Relaxed structures from a DFT study of these cases:
- Sb in place of one Si atom in the top plane of the Ni/Si-terminated NiSi(111) surface; axes b < a < c
- Sb in place of one Si atom 0.3 Å below the Ni/Si-terminated NiSi(111) surface; axes b < a < c
- Sb in place of one Si atom 2.5 Å below the Ni/Si-terminated NiSi(111) surface; axes b < a < c
- Sb in place of one Si atom 4.9 Å below the Ni/Si-terminated NiSi(111) surface; axes b < a < c

They can include metastable forms, forms that only their symmetry keeps from distorting, and reference structures, such as a clean host or a free molecule. Many lattices were held, and may come from another functional. Learned potentials proposed many of the starting structures, and made any amorphous part.

A slab (36 Ni, 1 Sb and 39 Si atoms), relaxed in rev-vdW-DF2 with the first 26 atoms held:
76
Lattice="10.154 0 0 -0.47 7.5943 0 0 0 24.3" pbc="T T F"
Si 8.977 0.833 5.5
Si 3.665 4.63 5.5
Ni 1.128 0.699 5.714
Ni 5.97 4.496 5.714
Si 5.958 2.223 5.849
Si 0.646 6.02 5.849
Si 3.379 1.497 5.925
Si 8.221 5.294 5.925
Ni 8.209 3.022 6.06
Ni 2.897 6.819 6.06
Si 0.36 2.887 6.274
Si 5.202 6.684 6.274
Ni 7.278 0.711 7.01
Ni 1.966 4.508 7.01
Ni 4.285 3.147 7.279
Ni 9.127 6.944 7.279
Si 1.049 0.97 8.015
Si 5.891 4.768 8.015
Ni 3.354 0.836 8.229
Ni 8.196 4.633 8.229
Si 5.605 1.635 8.44
Si 8.184 2.361 8.365
Si 0.293 5.432 8.44
Si 2.872 6.158 8.365
Ni 0.281 3.159 8.575
Ni 5.123 6.956 8.575
Si 2.585 3.022 8.781
Si 7.427 6.82 8.77
Ni 4.189 4.646 9.55
Ni 9.507 0.85 9.553
Ni 6.493 3.293 9.807
Ni 1.184 7.09 9.803
Si 3.244 1.137 10.525
Si 8.082 4.936 10.518
Ni 0.248 4.8 10.74
Ni 5.563 1.004 10.756
Si 7.813 1.772 10.941
Si 0.222 2.53 10.88
Si 5.057 6.322 10.89
Si 2.5 5.57 10.955
Ni 2.473 3.302 11.11
Ni 7.311 7.094 11.086
Si 4.791 3.177 11.33
Si 9.633 6.972 11.321
Ni 1.531 1.023 12.035
Ni 6.378 4.811 12.035
Ni 8.689 3.457 12.259
Ni 3.376 7.254 12.27
Si 5.426 1.271 13.088
Si 0.14 5.074 13.065
Ni 7.743 1.14 13.222
Ni 2.451 4.941 13.266
Si 2.408 2.671 13.435
Si 7.252 6.471 13.409
Si 9.982 1.957 13.475
Si 4.679 5.75 13.488
Ni 4.677 3.465 13.628
Ni 9.523 7.268 13.604
Si 6.994 3.312 13.771
Si 1.682 7.119 13.78
Ni 8.572 4.962 14.526
Ni 3.712 1.163 14.571
Ni 5.596 7.397 14.839
Ni 0.718 3.622 14.861
Si 7.534 1.394 15.62
Si 2.234 5.234 15.64
Ni 9.891 1.375 15.702
Ni 4.599 5.143 15.708
Si 2.017 2.094 15.996
Si 4.463 2.916 15.989
Ni 6.682 3.596 15.958
Si 6.89 5.869 15.992
Si 9.261 6.733 15.96
Ni 1.297 7.404 15.951
Si 8.953 3.382 16.231
Sb 3.787 7.343 16.768

A slab (36 Ni, 1 Sb and 39 Si atoms), relaxed in rev-vdW-DF2 with the first 26 atoms held:
76
Lattice="10.154 0 0 -0.47 7.5943 0 0 0 24.3" pbc="T T F"
Si 8.977 0.833 5.5
Si 3.665 4.63 5.5
Ni 1.128 0.699 5.714
Ni 5.97 4.496 5.714
Si 5.958 2.223 5.849
Si 0.646 6.02 5.849
Si 3.379 1.497 5.925
Si 8.221 5.294 5.925
Ni 8.209 3.022 6.06
Ni 2.897 6.819 6.06
Si 0.36 2.887 6.274
Si 5.202 6.684 6.274
Ni 7.278 0.711 7.01
Ni 1.966 4.508 7.01
Ni 4.285 3.147 7.279
Ni 9.127 6.944 7.279
Si 1.049 0.97 8.015
Si 5.891 4.768 8.015
Ni 3.354 0.836 8.229
Ni 8.196 4.633 8.229
Si 5.605 1.635 8.44
Si 8.184 2.361 8.365
Si 0.293 5.432 8.44
Si 2.872 6.158 8.365
Ni 0.281 3.159 8.575
Ni 5.123 6.956 8.575
Si 2.584 3.022 8.771
Si 7.428 6.817 8.768
Ni 4.192 4.649 9.548
Ni 9.504 0.851 9.56
Ni 6.496 3.294 9.802
Ni 1.167 7.089 9.814
Si 3.228 1.141 10.519
Si 8.086 4.937 10.523
Ni 5.553 1.005 10.73
Ni 0.247 4.806 10.767
Si 7.81 1.776 10.948
Si 0.219 2.528 10.897
Si 2.498 5.573 10.938
Si 5.054 6.326 10.881
Ni 2.465 3.301 11.088
Ni 7.298 7.098 11.075
Si 4.786 3.174 11.31
Si 9.616 6.982 11.363
Ni 6.371 4.814 12.025
Ni 1.529 1.016 12.051
Ni 8.697 3.458 12.276
Ni 3.375 7.262 12.255
Si 5.448 1.285 13.049
Si 0.116 5.082 13.098
Ni 7.754 1.128 13.23
Ni 2.428 4.931 13.214
Si 2.4 2.674 13.412
Si 7.271 6.466 13.396
Si 9.975 1.93 13.511
Si 4.668 5.749 13.457
Ni 4.672 3.468 13.595
Ni 9.526 7.243 13.677
Si 6.991 3.306 13.767
Si 1.691 7.111 13.781
Ni 3.747 1.182 14.527
Ni 8.543 4.942 14.56
Ni 5.56 7.419 14.826
Ni 0.722 3.614 14.854
Si 7.573 1.39 15.611
Si 2.251 5.196 15.605
Ni 4.599 5.154 15.684
Ni 9.948 1.41 15.767
Si 6.8 5.86 15.931
Si 2.094 2.148 16.007
Si 4.48 2.92 15.959
Ni 6.679 3.581 15.952
Ni 1.488 7.473 15.962
Si 3.706 7.185 16.239
Si 8.976 3.403 16.307
Sb 9.372 6.597 16.533

A slab (36 Ni, 1 Sb and 39 Si atoms), relaxed in rev-vdW-DF2 with the first 26 atoms held:
76
Lattice="10.154 0 0 -0.47 7.5943 0 0 0 24.3" pbc="T T F"
Si 8.977 0.833 5.5
Si 3.665 4.63 5.5
Ni 1.128 0.699 5.714
Ni 5.97 4.496 5.714
Si 5.958 2.223 5.849
Si 0.646 6.02 5.849
Si 3.379 1.497 5.925
Si 8.221 5.294 5.925
Ni 8.209 3.022 6.06
Ni 2.897 6.819 6.06
Si 0.36 2.887 6.274
Si 5.202 6.684 6.274
Ni 7.278 0.711 7.01
Ni 1.966 4.508 7.01
Ni 4.285 3.147 7.279
Ni 9.127 6.944 7.279
Si 1.049 0.97 8.015
Si 5.891 4.768 8.015
Ni 3.354 0.836 8.229
Ni 8.196 4.633 8.229
Si 5.605 1.635 8.44
Si 8.184 2.361 8.365
Si 0.293 5.432 8.44
Si 2.872 6.158 8.365
Ni 0.281 3.159 8.575
Ni 5.123 6.956 8.575
Si 2.584 3.021 8.777
Si 7.428 6.82 8.779
Ni 4.193 4.639 9.546
Ni 9.505 0.852 9.551
Ni 6.492 3.29 9.81
Ni 1.19 7.089 9.813
Si 3.246 1.145 10.513
Si 8.086 4.934 10.521
Ni 5.571 1.01 10.761
Ni 0.263 4.81 10.761
Si 7.812 1.77 10.947
Si 0.194 2.549 10.877
Si 5.093 6.311 10.865
Si 2.519 5.558 10.955
Ni 2.473 3.296 11.105
Ni 7.319 7.094 11.106
Si 4.789 3.179 11.332
Si 9.63 6.964 11.316
Ni 1.494 1.071 11.992
Ni 6.382 4.807 12.047
Ni 3.454 7.25 12.205
Ni 8.672 3.459 12.269
Si 5.448 1.286 13.103
Si 0.106 4.997 13.088
Ni 7.732 1.139 13.238
Ni 2.452 4.878 13.271
Si 7.216 6.454 13.442
Si 9.96 1.972 13.513
Si 2.442 2.648 13.459
Si 4.69 5.751 13.496
Ni 4.694 3.482 13.617
Ni 9.384 7.266 13.589
Si 7.004 3.325 13.806
Sb 1.689 7.185 13.932
Ni 8.597 4.982 14.605
Ni 3.855 1.28 14.719
Ni 0.774 3.596 14.918
Ni 5.584 7.423 14.906
Si 7.593 1.395 15.643
Ni 9.969 1.37 15.754
Si 2.335 5.08 15.813
Ni 4.673 5.203 15.759
Si 4.569 2.995 16.03
Ni 6.766 3.642 16.002
Si 9.329 6.744 16.026
Si 2.088 2.097 16.128
Si 6.938 5.931 16.053
Si 9.016 3.373 16.291
Ni 1.416 7.387 16.336
Si 3.716 7.183 16.378

A slab (36 Ni, 1 Sb and 39 Si atoms), relaxed in rev-vdW-DF2 with the first 26 atoms held:
76
Lattice="10.154 0 0 -0.47 7.5943 0 0 0 24.3" pbc="T T F"
Si 8.977 0.833 5.5
Si 3.665 4.63 5.5
Ni 1.128 0.699 5.714
Ni 5.97 4.496 5.714
Si 5.958 2.223 5.849
Si 0.646 6.02 5.849
Si 3.379 1.497 5.925
Si 8.221 5.294 5.925
Ni 8.209 3.022 6.06
Ni 2.897 6.819 6.06
Si 0.36 2.887 6.274
Si 5.202 6.684 6.274
Ni 7.278 0.711 7.01
Ni 1.966 4.508 7.01
Ni 4.285 3.147 7.279
Ni 9.127 6.944 7.279
Si 1.049 0.97 8.015
Si 5.891 4.768 8.015
Ni 3.354 0.836 8.229
Ni 8.196 4.633 8.229
Si 5.605 1.635 8.44
Si 8.184 2.361 8.365
Si 0.293 5.432 8.44
Si 2.872 6.158 8.365
Ni 0.281 3.159 8.575
Ni 5.123 6.956 8.575
Si 2.584 3.024 8.786
Si 7.419 6.807 8.774
Ni 9.471 0.899 9.491
Ni 4.19 4.639 9.554
Ni 6.47 3.284 9.807
Ni 1.263 7.088 9.757
Si 3.262 1.155 10.54
Si 8.049 4.853 10.529
Ni 5.553 1.003 10.766
Ni 0.27 4.737 10.781
Si 0.248 2.5 10.922
Si 5.028 6.306 10.906
Si 7.792 1.778 10.969
Si 2.52 5.565 10.961
Ni 2.486 3.304 11.118
Ni 7.188 7.085 11.088
Si 4.796 3.183 11.353
Sb 9.625 7.033 11.424
Ni 6.382 4.816 12.09
Ni 1.65 1.106 12.174
Ni 8.718 3.433 12.313
Ni 3.395 7.264 12.298
Si 5.467 1.285 13.102
Si 0.163 4.979 13.209
Ni 7.77 1.138 13.279
Ni 2.464 4.962 13.257
Si 2.442 2.735 13.523
Si 4.689 5.77 13.539
Si 7.254 6.471 13.492
Si 10.006 1.965 13.618
Ni 4.706 3.487 13.646
Si 7.023 3.321 13.827
Si 1.733 7.107 13.864
Ni 9.558 7.266 13.869
Ni 3.762 1.186 14.582
Ni 8.582 4.972 14.653
Ni 5.591 7.425 14.921
Ni 0.766 3.607 15.013
Si 7.581 1.397 15.691
Si 2.285 5.187 15.711
Ni 4.646 5.188 15.779
Ni 9.952 1.391 15.863
Si 4.493 2.947 16.016
Ni 6.708 3.615 16.012
Ni 1.38 7.397 16.041
Si 2.123 2.08 16.114
Si 6.911 5.906 16.095
Si 9.298 6.742 16.147
Si 3.662 7.195 16.295
Si 8.97 3.384 16.365
